Relaxed structures from a DFT study of these cases:
- Mn on Ni's site in NiSi (Pnma)
- Mn on Si's site in NiSi (Pnma)

They can include metastable forms and reference structures, such as a clean host or a free molecule. Learned potentials proposed many of the starting structures, and made any amorphous part.

A periodic cell (MnNi95Si96, net moment 1.3 μB), relaxed in r2SCAN:
192
Lattice="-10.2237 10.0283 0 10.2237 10.0283 0 0 -10.0283 -11.1466" pbc="T T T"
Si 0.914 -5.845 -10.682
Si -4.199 -2.507 -10.682
Si 0.917 -2.507 -10.687
Si 6.003 -2.507 -10.734
Si -9.306 0.835 -10.683
Si -4.199 0.841 -10.682
Si 0.914 0.831 -10.682
Si 6.026 0.825 -10.677
Si -4.198 4.189 -10.677
Si 0.917 4.18 -10.683
Si 6.024 4.173 -10.682
Si 0.919 7.521 -10.68
Ni -2.599 -4.178 -10.092
Ni 2.519 -4.18 -10.087
Ni -7.702 -0.836 -10.093
Ni -2.599 -0.836 -10.092
Ni 2.519 -0.834 -10.087
Ni 7.624 -0.849 -10.088
Ni -7.707 2.513 -10.094
Ni -2.595 2.509 -10.093
Ni 2.517 2.502 -10.094
Ni 7.629 2.505 -10.093
Ni -2.599 5.863 -10.088
Ni 2.522 5.851 -10.093
Ni -0.039 -7.522 -9.415
Ni -0.039 -4.173 -9.413
Ni -5.15 -0.833 -9.416
Ni -0.039 -0.841 -9.413
Ni 5.074 -0.838 -9.393
Ni -5.15 2.511 -9.414
Ni -0.039 2.508 -9.415
Ni 5.074 2.503 -9.414
Ni -0.038 5.849 -9.413
Ni 5.073 5.848 -9.416
Ni -5.15 5.852 -9.393
Ni -0.038 9.194 -9.413
Si -1.64 -5.849 -8.827
Si -1.645 -2.507 -8.818
Si 3.475 -2.507 -8.822
Si -6.756 0.84 -8.829
Si -1.64 0.835 -8.827
Si 3.473 0.835 -8.819
Si 8.581 0.831 -8.826
Si -6.751 4.179 -8.819
Si -1.643 4.183 -8.826
Si 3.468 4.175 -8.829
Si -1.64 7.521 -8.821
Si 3.473 7.521 -8.82
Si 1.642 -4.178 -7.894
Si -3.473 -0.836 -7.892
Si 1.642 -0.836 -7.894
Si -8.583 2.507 -7.898
Si -3.467 2.51 -7.901
Si 1.641 2.507 -7.898
Si 6.757 2.504 -7.901
Si -3.469 5.849 -7.89
Si 1.642 5.851 -7.897
Si 6.751 5.851 -7.892
Si -3.469 9.193 -7.89
Si 1.642 9.191 -7.897
Ni 0.04 -5.85 -7.308
Ni 0.039 -2.507 -7.304
Ni -5.072 0.843 -7.321
Ni 0.04 0.836 -7.308
Ni 5.152 0.84 -7.301
Ni -5.072 4.175 -7.301
Ni 0.038 4.178 -7.309
Ni 5.152 4.171 -7.321
Ni -5.073 7.521 -7.297
Ni 0.038 7.521 -7.307
Ni 5.15 7.521 -7.299
Ni 0.038 10.864 -7.309
Ni -2.524 -2.507 -6.618
Ni 2.596 -2.507 -6.625
Ni -2.512 0.838 -6.633
Ni 2.596 0.837 -6.624
Ni -7.628 4.177 -6.624
Ni -2.517 4.175 -6.625
Ni 2.593 4.181 -6.631
Ni 7.712 4.176 -6.633
Ni -2.518 7.521 -6.624
Ni 2.596 7.521 -6.627
Ni -2.517 10.867 -6.625
Ni 2.593 10.862 -6.631
Si -0.911 -4.18 -6.04
Si -0.911 -0.834 -6.04
Si 4.198 -0.834 -6.035
Si -6.029 2.503 -6.038
Si -0.913 2.507 -6.037
Si 4.195 2.511 -6.038
Si -6.025 5.848 -6.035
Si -0.919 5.848 -6.039
Si 4.201 5.841 -6.039
Si -0.919 9.195 -6.039
Si 4.201 9.202 -6.039
Si -0.913 12.535 -6.037
Si 0.917 -2.507 -5.106
Si -4.194 0.845 -5.129
Si 0.916 0.84 -5.111
Si -4.198 4.172 -5.106
Si 0.914 4.178 -5.113
Si 6.03 4.169 -5.129
Si -4.199 7.521 -5.106
Si 0.906 7.521 -5.112
Si 6.021 7.521 -5.078
Si -4.198 10.87 -5.106
Si 0.914 10.864 -5.113
Si 0.916 14.203 -5.111
Ni -2.585 -0.831 -4.524
Ni 2.52 -0.834 -4.518
Ni -2.593 2.504 -4.518
Ni 2.517 2.511 -4.518
Ni -7.704 5.848 -4.518
Ni -2.599 5.848 -4.518
Ni 7.638 5.845 -4.524
Ni 2.505 5.857 -4.531
Ni -2.599 9.194 -4.518
Ni 2.505 9.185 -4.531
Ni -2.593 12.538 -4.518
Ni 2.517 12.532 -4.518
Ni 5.075 5.809 -3.87
Ni 5.075 9.234 -3.87
Ni -0.032 -0.828 -3.842
Ni -5.152 2.497 -3.839
Ni -0.038 2.509 -3.839
Ni 5.072 2.517 -3.839
Ni -5.151 5.847 -3.837
Ni -0.049 5.845 -3.844
Ni -5.151 9.196 -3.837
Ni -0.049 9.197 -3.844
Ni -0.038 12.534 -3.839
Ni -0.032 15.871 -3.842
Si 3.473 0.841 -3.251
Si -6.751 4.173 -3.251
Si 3.485 7.521 -3.268
Si 8.597 7.521 -3.268
Si -1.642 0.833 -3.244
Si -1.646 4.175 -3.249
Si 3.461 4.19 -3.249
Si -6.753 7.521 -3.25
Si -1.642 7.521 -3.25
Si -1.646 10.867 -3.249
Si 3.461 10.853 -3.249
Si -1.642 14.209 -3.244
Si -3.478 2.497 -2.318
Si 1.643 2.512 -2.321
Si -3.471 5.848 -2.32
Si 1.633 5.843 -2.332
Si 6.761 5.842 -2.329
Si -8.581 9.194 -2.32
Si -3.471 9.194 -2.32
Si 1.633 9.199 -2.332
Si 6.761 9.2 -2.329
Si -3.478 12.546 -2.318
Si 1.643 12.53 -2.321
Si 1.642 15.877 -2.32
Mn 5.179 7.521 -1.787
Ni 0.045 0.839 -1.733
Ni -5.073 4.172 -1.732
Ni 0.033 4.176 -1.733
Ni 5.146 4.206 -1.728
Ni -5.073 7.521 -1.732
Ni 0.043 7.521 -1.737
Ni 5.146 10.837 -1.728
Ni -5.073 10.871 -1.732
Ni 0.033 10.866 -1.733
Ni 0.045 14.203 -1.733
Ni 0.036 17.55 -1.733
Ni -2.521 4.175 -1.053
Ni 2.593 4.184 -1.051
Ni -7.627 7.521 -1.053
Ni -2.519 7.521 -1.053
Ni 2.571 7.521 -1.075
Ni 7.743 7.521 -1.071
Ni -7.625 10.869 -1.053
Ni -2.521 10.868 -1.053
Ni 2.593 10.859 -1.051
Ni 2.599 14.202 -1.053
Ni 7.711 10.866 -1.047
Ni -2.513 14.205 -1.047
Si -0.914 2.506 -0.462
Si -6.025 5.847 -0.466
Si -0.917 5.85 -0.463
Si 4.2 5.88 -0.453
Si -6.025 9.195 -0.466
Si -0.917 9.193 -0.463
Si 4.2 9.162 -0.453
Si 9.31 9.194 -0.461
Si -0.914 12.537 -0.462
Si 4.2 12.52 -0.465
Si -6.024 12.551 -0.465
Si -0.913 15.877 -0.461

A periodic cell (MnNi96Si95, net moment 4.7 μB), relaxed in r2SCAN:
192
Lattice="-10.2237 10.0283 0 10.2237 10.0283 0 0 -10.0283 -11.1466" pbc="T T T"
Si 0.908 -5.853 -10.675
Si -4.197 -2.507 -10.673
Si 0.923 -2.507 -10.688
Si 6.028 -2.507 -10.714
Si -9.31 0.827 -10.676
Si -4.191 0.836 -10.676
Si 0.908 0.839 -10.675
Si 6.02 0.842 -10.684
Si -4.203 4.172 -10.684
Si 0.913 4.187 -10.676
Si 6.032 4.178 -10.676
Si 0.903 7.521 -10.709
Ni -2.594 -4.173 -10.087
Ni 2.523 -4.179 -10.103
Ni -7.709 -0.846 -10.096
Ni -2.594 -0.841 -10.087
Ni 2.523 -0.836 -10.103
Ni 7.624 -0.838 -10.1
Ni -7.714 2.501 -10.087
Ni -2.594 2.509 -10.093
Ni 2.509 2.513 -10.087
Ni 7.63 2.505 -10.093
Ni -2.6 5.853 -10.1
Ni 2.514 5.86 -10.096
Ni -0.039 -7.527 -9.41
Ni -0.037 -4.176 -9.415
Ni -5.146 -0.83 -9.411
Ni -0.037 -0.838 -9.415
Ni 5.075 -0.842 -9.427
Ni -5.154 2.505 -9.407
Ni -0.039 2.513 -9.41
Ni 5.07 2.509 -9.407
Ni 5.077 5.844 -9.411
Ni -5.149 5.856 -9.427
Ni -0.042 5.861 -9.419
Ni -0.042 9.181 -9.419
Si -1.642 -5.847 -8.826
Si -1.634 -2.507 -8.819
Si 3.475 -2.507 -8.834
Si -6.758 0.829 -8.824
Si -1.642 0.833 -8.826
Si 3.473 0.835 -8.83
Si 8.583 0.83 -8.828
Si -6.751 4.18 -8.83
Si -1.641 4.184 -8.828
Si 3.465 4.186 -8.824
Si -1.647 7.521 -8.825
Si 3.474 7.521 -8.821
Si 1.648 -4.179 -7.906
Si -3.483 -0.856 -7.862
Si 1.648 -0.835 -7.906
Si -8.579 2.498 -7.892
Si -3.467 2.509 -7.901
Si 1.644 2.516 -7.892
Si 6.756 2.505 -7.901
Si -3.473 5.851 -7.902
Si 1.643 5.86 -7.898
Si 6.741 5.87 -7.862
Si -3.473 9.192 -7.902
Si 1.643 9.182 -7.898
Ni 0.047 -5.856 -7.316
Ni 0.063 -2.507 -7.312
Ni -5.074 0.849 -7.318
Ni 0.047 0.842 -7.316
Ni 5.151 0.836 -7.309
Ni -5.073 4.179 -7.309
Ni 0.039 4.189 -7.31
Ni 5.15 4.165 -7.318
Ni -5.073 7.521 -7.309
Ni 0.036 7.521 -7.306
Ni 5.134 7.521 -7.319
Ni 0.039 10.853 -7.31
Ni -2.463 -2.507 -6.649
Ni 2.601 -2.507 -6.633
Ni -2.505 0.846 -6.641
Ni 2.597 0.832 -6.633
Ni -7.626 4.182 -6.633
Ni -2.519 4.179 -6.63
Ni 2.601 4.193 -6.627
Ni 7.718 4.168 -6.641
Ni -2.52 7.521 -6.629
Ni 2.605 7.521 -6.62
Ni 2.601 10.849 -6.627
Ni -2.519 10.863 -6.63
Si -0.899 -4.181 -6.051
Si -0.899 -0.834 -6.051
Si 4.201 -0.834 -6.038
Si -6.032 2.508 -6.041
Si -0.906 2.514 -6.042
Si 4.192 2.506 -6.041
Si -6.023 5.848 -6.038
Si -0.917 5.853 -6.035
Si 4.227 5.852 -6.009
Si -0.917 9.189 -6.035
Si 4.227 9.191 -6.009
Si -0.906 12.528 -6.042
Si 0.927 -2.507 -5.109
Si -4.194 0.827 -5.138
Si 0.911 0.834 -5.118
Si -4.198 4.168 -5.108
Si 0.917 4.179 -5.114
Si 6.03 4.187 -5.138
Si -4.197 7.521 -5.11
Si 0.922 7.521 -5.106
Si -4.198 10.875 -5.108
Si 0.917 10.863 -5.114
Si 0.911 14.209 -5.118
Mn 6.008 7.521 -4.917
Ni 2.523 -0.832 -4.521
Ni -2.537 -0.72 -4.526
Ni -2.59 2.503 -4.522
Ni 2.509 2.485 -4.525
Ni 7.687 5.734 -4.526
Ni -7.701 5.846 -4.521
Ni -2.596 5.846 -4.518
Ni 2.501 5.834 -4.515
Ni -2.596 9.196 -4.518
Ni 2.501 9.209 -4.515
Ni -2.59 12.539 -4.522
Ni 2.509 12.557 -4.525
Ni -0.023 -0.834 -3.849
Ni -5.149 2.487 -3.844
Ni -0.035 2.512 -3.841
Ni 5.075 2.527 -3.844
Ni 4.979 5.665 -3.772
Ni -5.148 5.846 -3.841
Ni -0.042 5.849 -3.839
Ni -5.148 9.196 -3.841
Ni -0.042 9.194 -3.839
Ni 4.979 9.378 -3.772
Ni -0.035 12.53 -3.841
Ni -0.023 15.877 -3.849
Si -6.747 7.521 -3.251
Si -1.642 7.521 -3.251
Si 3.505 7.521 -3.295
Si 8.534 7.521 -3.35
Si 3.477 0.835 -3.246
Si -1.619 0.862 -3.225
Si 3.413 4.125 -3.216
Si -6.747 4.179 -3.246
Si -1.64 4.176 -3.249
Si -1.64 10.867 -3.249
Si 3.413 10.918 -3.216
Si -1.619 14.18 -3.225
Si 6.738 5.83 -2.374
Si 6.738 9.212 -2.374
Si -3.464 2.506 -2.32
Si 1.633 2.494 -2.312
Si -3.471 5.848 -2.321
Si 1.642 5.854 -2.322
Si -8.585 9.182 -2.326
Si -3.471 9.194 -2.321
Si 1.642 9.188 -2.322
Si -3.464 12.536 -2.32
Si 1.633 12.548 -2.312
Si 1.639 15.889 -2.326
Ni 5.159 7.521 -1.776
Ni 0.004 17.55 -1.766
Ni 0.048 0.832 -1.723
Ni 5.139 4.135 -1.706
Ni -5.071 4.173 -1.73
Ni 0.037 4.179 -1.727
Ni -5.067 7.521 -1.73
Ni 0.038 7.521 -1.733
Ni -5.071 10.87 -1.73
Ni 0.037 10.864 -1.727
Ni 5.139 10.908 -1.706
Ni 0.048 14.21 -1.723
Ni -2.517 4.182 -1.052
Ni -7.625 7.521 -1.057
Ni -2.52 7.521 -1.053
Ni 2.604 7.521 -1.066
Ni 7.693 7.521 -1.099
Ni -2.516 10.86 -1.052
Ni 2.584 4.172 -1.04
Ni -7.631 10.848 -1.049
Ni 2.584 10.87 -1.04
Ni 7.707 10.857 -1.049
Ni -2.517 14.213 -1.049
Ni 2.593 14.223 -1.049
Si -0.916 2.505 -0.46
Si -6.02 5.85 -0.458
Si 4.201 5.847 -0.486
Si -0.915 5.853 -0.46
Si -6.02 9.192 -0.458
Si -0.915 9.19 -0.46
Si 4.201 9.196 -0.486
Si 9.299 9.181 -0.475
Si -0.916 12.538 -0.46
Si -0.925 15.89 -0.475
Si -6.036 12.518 -0.444
Si 4.188 12.553 -0.444
